Relaxed surfaces of Li2PbTeO6 (R-3)

Miller indices refer to the conventional cell with roughly a = 5.2 Å, c = 13.9 Å. A slab's termination, or an adsorbate's site, needn't be the most stable one. Unless it was free, the lattice is the bulk crystal's, which may come from another functional.

A (10-17) slab (24 Li, 72 O, 12 Pb and 12 Te atoms), relaxed in r2SCAN+rVV10:
120
Lattice="10.347 0 0 2.5868 11.4909 0 0 0 25.7249" pbc="T T F"
O 7.225 10.624 7.237
Pb 2.595 7.714 7.297
O 4.183 11.178 7.325
O 2.167 4.245 7.678
Li 5.385 9.764 7.711
O 12.18 9.878 7.655
Li 2.371 1.439 7.832
O 3.174 3.373 7.797
O 8.787 3.825 7.947
O 5.902 1.834 8.251
Li 10.433 9.843 8.432
Te 2.687 11.392 8.403
O 9.604 8.165 8.539
Te 5.122 0.21 8.596
O 0.67 1.699 8.555
O 4.288 8.376 8.575
Li 7.923 2.371 8.909
Pb 10.516 3.814 8.955
Li 7.962 5.472 8.964
O 6.736 7.079 9.04
O 8.692 0.391 9.058
O 1.742 7.161 9.226
O 3.503 0.679 9.336
Pb 4.871 3.832 9.352
Li 7.902 8.572 9.443
O 4.276 5.865 9.599
O 8.783 10.658 9.647
O 9.744 5.717 9.842
Te 5.233 7.496 10.027
O 6.9 4.033 10.129
Te 10.396 7.489 10.07
Li 2.675 8.885 10.099
O 3.272 10.731 10.051
O 6.037 9.295 10.338
O 1.758 4.073 10.428
Li 2.543 5.877 10.401
O 11.192 9.28 10.418
O 9.275 2.938 10.752
O 4.111 2.806 11.034
O 8.856 8.004 11.095
Pb 5.138 11.075 11.093
Pb 10.536 11.144 11.107
O 6.998 1.586 11.237
O 3.781 7.944 11.259
O 1.847 1.528 11.726
Li 10.33 4.978 11.703
O 11.272 6.708 11.653
O 6.005 6.809 11.7
Li 10.324 1.805 11.841
Te 7.728 3.347 11.779
Te 2.564 3.332 12.016
O 4.403 0.009 12.123
Li 5.267 1.71 12.05
O 8.499 4.994 12.332
O 3.287 5.087 12.314
O 9.59 0.14 12.409
O 6.08 3.683 12.734
Pb 7.863 7.019 12.683
Li 5.18 5.522 12.826
O 0.869 3.649 12.871
Li 5.167 8.57 12.899
O 9.478 10.443 12.854
Pb 2.484 7.073 13.042
O 4.267 10.409 12.991
O 8.517 2.461 13.316
O 7.06 9.005 13.411
O 12.195 9.098 13.393
O 3.357 2.592 13.602
Li 2.493 0.892 13.674
Te 7.783 10.76 13.708
Li 7.784 0.796 13.884
Te 2.619 10.745 13.946
O 5.913 1.074 13.999
O 4.342 7.283 14.025
Li 10.364 9.114 14.022
O 9.422 7.384 14.072
O 0.763 1.015 14.488
O 6.566 6.148 14.466
Pb 10.158 2.949 14.618
Pb 5.209 3.017 14.632
O 1.491 6.088 14.63
O 6.236 11.286 14.691
O 11.419 11.154 14.972
O 9.502 4.812 15.307
Li 7.804 8.215 15.324
O 8.589 10.019 15.297
O 4.31 4.797 15.387
Li 7.672 5.207 15.626
O 3.447 10.059 15.596
O 7.075 3.361 15.674
Te 5.114 6.596 15.698
Te 10.298 6.603 15.655
O 10.95 8.375 15.883
O 1.564 3.434 16.078
O 6.071 8.227 16.126
Li 2.445 5.52 16.281
O 4.257 1.922 16.389
Pb 5.476 10.26 16.372
O 8.605 6.931 16.499
O 9.416 2.211 16.667
O 3.611 7.013 16.684
Li 10.184 0.23 16.816
Li 2.385 8.62 16.761
Pb 10.178 10.278 16.77
Te 2.638 2.391 17.129
O 6.059 5.716 17.149
O 7.09 0.902 17.17
O 11.09 5.927 17.186
Te 7.66 2.7 17.322
Li 10.261 4.249 17.293
O 1.859 0.767 17.474
O 11.907 10.267 17.778
Li 5.389 1.163 17.893
O 7.173 10.719 17.928
Li 4.962 4.328 18.014
O 8.18 9.847 18.047
O 8.514 4.214 18.07
O 6.164 2.914 18.399
Pb 7.752 6.378 18.428
O 3.122 3.468 18.488

A (2-1-13) slab (20 Li, 60 O, 10 Pb and 10 Te atoms), relaxed in r2SCAN+rVV10 with the first 38 atoms held:
100
Lattice="8.9608 0 0 -2.9869 10.8521 0 0 0 25.7894" pbc="T T F"
O 3.073 4.365 11.396
O 1.58 9.791 11.396
Li 4.48 2.434 11.473
O -0.152 4.311 11.496
Li 2.987 7.86 11.473
O -1.646 9.737 11.496
O 6.039 4.24 11.628
O 4.546 9.666 11.628
Te 7.467 2.96 11.758
Te 5.974 8.386 11.758
O -0.066 1.68 11.888
O -1.559 7.106 11.888
O 6.126 1.608 12.02
Li 1.493 3.485 12.043
O 4.632 7.035 12.02
Li 0 8.911 12.043
O 2.9 1.554 12.119
O 1.407 6.98 12.119
Pb 4.48 5.056 12.895
Pb 2.987 10.482 12.895
Li 0 1.201 13.747
O 7.554 3.132 13.67
Li -1.493 6.627 13.747
O 6.06 8.558 13.67
O 4.328 3.078 13.77
O 2.835 8.504 13.77
O 1.559 3.006 13.902
O 0.066 8.432 13.902
Te 2.987 1.727 14.032
Te 1.493 7.153 14.032
O 4.415 0.447 14.162
O 2.921 5.873 14.162
O 1.646 0.375 14.294
Li 5.974 2.252 14.317
O 0.152 5.801 14.294
Li 4.48 7.678 14.317
O 7.381 0.321 14.393
O 5.887 5.747 14.393
O 1.676 0.633 6.432
O 7.595 0.476 6.589
Li 1.265 4.348 7.175
Te 0.16 1.129 7.268
Li 0.107 10.677 7.263
O -0.007 2.948 7.392
O 2.973 3.945 7.605
O 1.434 9.443 7.606
O 7.118 6.45 8.066
Pb 5.833 1.949 8.202
Pb 4.414 7.429 8.288
O 0.156 0.324 8.972
O 7.324 5.653 9.035
O 1.354 5.245 9.192
Li 0.03 3.546 9.279
O -0.038 10.747 9.28
O 5.864 0.088 9.364
Te 3.023 4.15 9.448
O 4.321 5.552 9.37
Li -1.439 9.121 9.355
Te 1.555 9.56 9.453
O 2.877 8.21 9.649
O 4.436 2.902 9.672
O 1.672 2.761 9.784
O 7.315 2.85 9.835
Li 5.833 4.456 9.809
O 0.139 8.206 9.762
O 5.855 8.313 9.831
Li 4.573 10.24 9.818
Pb 0.087 6.27 10.636
Pb 1.565 0.846 10.658
Pb -1.565 9.267 15.132
Pb -0.087 3.843 15.154
O 3.105 1.799 15.958
O -0.139 1.906 16.027
Li 3.128 5.656 15.98
O 1.646 7.263 15.955
O -1.672 7.351 16.006
Li 1.401 10.725 15.971
O 6.083 1.902 16.14
O 4.525 7.21 16.117
Te 7.406 0.553 16.336
Te 5.938 5.962 16.342
Li 1.439 0.992 16.435
O 4.639 4.56 16.419
O 3.097 10.024 16.426
Li -0.03 6.567 16.511
O 6.011 10.217 16.509
O 7.607 4.867 16.597
O 1.637 4.459 16.754
O -0.156 9.788 16.818
Pb 4.547 2.683 17.501
Pb 3.127 8.164 17.588
O 1.843 3.662 17.723
O 7.527 0.67 18.183
O 5.987 6.167 18.185
O 0.007 7.164 18.397
Te -0.16 8.983 18.522
Li 5.867 10.287 18.526
Li -1.265 5.764 18.615
O 1.366 9.637 19.201
O -1.676 9.48 19.357

A (01-12) slab (6 Li, 18 O, 3 Pb and 3 Te atoms), relaxed in r2SCAN+rVV10:
30
Lattice="5.1735 0 0 0 5.6278 0 0 0 25.5633" pbc="T T F"
O 4.39 0.742 7.229
Li 2.541 0.975 7.287
O 1.16 2.31 8.192
O 1.633 5.419 8.447
Te 0.01 0.836 8.876
Pb 2.568 3.612 9.117
O 3.739 1.916 9.614
O 4.276 4.85 9.55
Li 2.64 0.641 10.529
O 0.753 0.941 10.697
O 1.797 3.884 11.059
Li 5.15 4.452 11.202
O 3.464 0.093 12.158
O 4.188 3.168 12.292
Pb 0 1.308 12.782
Te 2.587 4.122 12.782
O 0.986 5.076 13.271
O 1.71 2.523 13.406
Li 0.024 3.792 14.361
O 3.376 4.36 14.504
O 4.42 1.675 14.866
Li 2.534 1.975 15.034
O 1.435 0.7 15.95
O 0.897 3.393 16.013
Pb 2.606 4.632 16.446
Te 5.163 1.78 16.688
O 3.54 2.825 17.116
O 4.014 0.306 17.371
Li 2.632 1.641 18.276
O 0.783 1.874 18.334

A (0001) slab (12 Li, 36 O, 6 Pb and 6 Te atoms), relaxed in r2SCAN+rVV10:
60
Lattice="5.1735 0 0 0 8.9608 0 0 0 28.7294" pbc="T T F"
Pb 0.061 8.954 7.217
O 4.316 4.725 8.549
O 1.775 0.08 8.59
O 4.212 1.403 8.574
O 1.829 2.819 8.567
Li 5.145 3.069 8.638
O 1.55 5.938 8.573
O 4.465 7.473 8.618
Li 2.634 7.394 8.934
Li 2.551 4.46 9.453
Te 2.591 1.485 9.629
Te 0.008 5.989 9.633
Li 0 8.959 10.219
O 3.45 2.89 10.635
O 3.524 6.048 10.629
O 3.351 0.103 10.742
O 0.8 4.576 10.692
O 1.041 1.482 10.791
O 0.793 7.327 10.79
Pb 0.001 3.013 11.925
Pb 2.588 7.443 11.994
O 4.471 1.443 13.295
O 1.685 3.139 13.317
O 4.186 4.394 13.293
O 1.846 5.914 13.32
O 4.309 7.613 13.294
O 1.615 8.861 13.322
Li 2.598 1.497 13.688
Li 5.163 5.971 13.832
Te 0 0 14.365
Te 2.587 4.48 14.365
Li 0.011 2.99 14.898
Li 2.576 7.464 15.041
O 3.559 0.1 15.407
O 0.864 1.348 15.435
O 3.327 3.047 15.409
O 0.987 4.567 15.436
O 3.489 5.822 15.412
O 0.703 7.517 15.435
Pb 2.585 1.517 16.735
Pb 5.172 5.948 16.804
O 4.381 1.633 17.939
O 4.133 7.479 17.938
O 4.374 4.384 18.037
O 1.822 8.858 17.987
O 1.65 2.912 18.1
O 1.723 6.071 18.094
Li 0 0.001 18.51
Te 5.166 2.972 19.096
Te 2.583 7.476 19.101
Li 2.622 4.501 19.276
Li 2.54 1.567 19.795
O 0.708 1.487 20.111
Li 0.029 5.891 20.091
O 3.398 8.88 20.139
O 3.624 3.023 20.157
O 0.857 4.236 20.181
O 3.345 6.142 20.163
O 0.961 7.558 20.156
Pb 5.113 0.007 21.513

A (0001) slab (6 Li, 18 O, 3 Pb and 3 Te atoms), relaxed in r2SCAN+rVV10 with the first 10 atoms held:
30
Lattice="5.1735 0 0 -2.5868 4.4804 0 0 0 27.4075" pbc="T T F"
O -0.874 1.646 11.98
O 1.599 2.9 11.98
O -0.724 4.415 11.98
Li 0 0 12.445
Te 0 2.987 13.043
Li 2.587 1.493 13.641
O 0.724 1.559 14.106
O -1.599 3.073 14.106
O 0.874 4.328 14.106
Pb 0 0 15.428
Li 2.587 1.493 6.839
O -0.771 1.381 7.348
O 1.776 3.122 7.348
O -1.005 4.458 7.348
Li 0 2.987 8.3
Te 0 0 8.37
O 0.759 1.397 9.477
O -1.756 3.124 9.477
O 0.997 4.439 9.477
Pb 2.587 1.493 10.619
O 1.711 0.146 16.764
O 4.192 1.409 16.764
O 1.858 2.926 16.764
Li 0 2.987 17.139
Te 2.587 1.493 17.839
Li 0 0 18.32
O 3.345 0.102 18.922
O 1.002 1.533 18.922
O 3.413 2.846 18.922
Pb 0 2.987 20.219

A (01-12) slab (10 Li, 30 O, 5 Pb and 5 Te atoms), relaxed in r2SCAN+rVV10 with the first 18 atoms held:
50
Lattice="5.1735 0 0 0 5.6278 0 0 0 33.1579" pbc="T T F"
O 0.988 5.069 13.272
O 1.712 2.509 13.354
Li 0 3.836 14.365
O 3.311 4.265 14.556
O 4.449 1.601 14.805
Li 2.587 2.03 14.996
O 0.874 3.357 16.006
O 1.599 0.797 16.088
Te 0 1.744 16.579
Pb 2.587 4.558 16.579
O 3.575 2.691 17.07
O 4.299 0.131 17.152
Li 2.587 1.458 18.162
O 0.724 1.887 18.353
O 1.862 4.851 18.602
Li 0 5.28 18.793
O 3.461 0.979 19.804
O 4.186 4.047 19.885
O 4.381 0.737 7.218
Li 2.533 0.96 7.269
O 1.162 2.297 8.175
O 1.622 5.397 8.423
Te 0.011 0.826 8.859
Pb 2.564 3.597 9.115
O 3.746 1.909 9.615
O 4.267 4.855 9.553
Li 2.656 0.604 10.527
O 0.77 0.947 10.672
O 1.811 3.92 11.052
Li 5.152 4.436 11.195
O 3.465 0.098 12.186
O 4.194 3.182 12.298
Pb 0.018 1.312 12.736
Te 2.587 4.123 12.793
Pb 5.156 2.176 20.422
Te 2.587 4.993 20.365
O 0.98 0.306 20.86
O 1.708 3.39 20.972
Li 0.022 4.68 21.963
O 3.363 5.196 22.106
O 4.403 2.541 22.486
Li 2.517 2.884 22.631
O 1.428 1.579 23.543
O 0.907 4.261 23.605
Pb 2.609 5.519 24.042
Te 5.163 2.662 24.299
O 3.551 3.719 24.735
O 4.011 1.191 24.983
Li 2.641 2.528 25.888
O 0.792 2.751 25.94
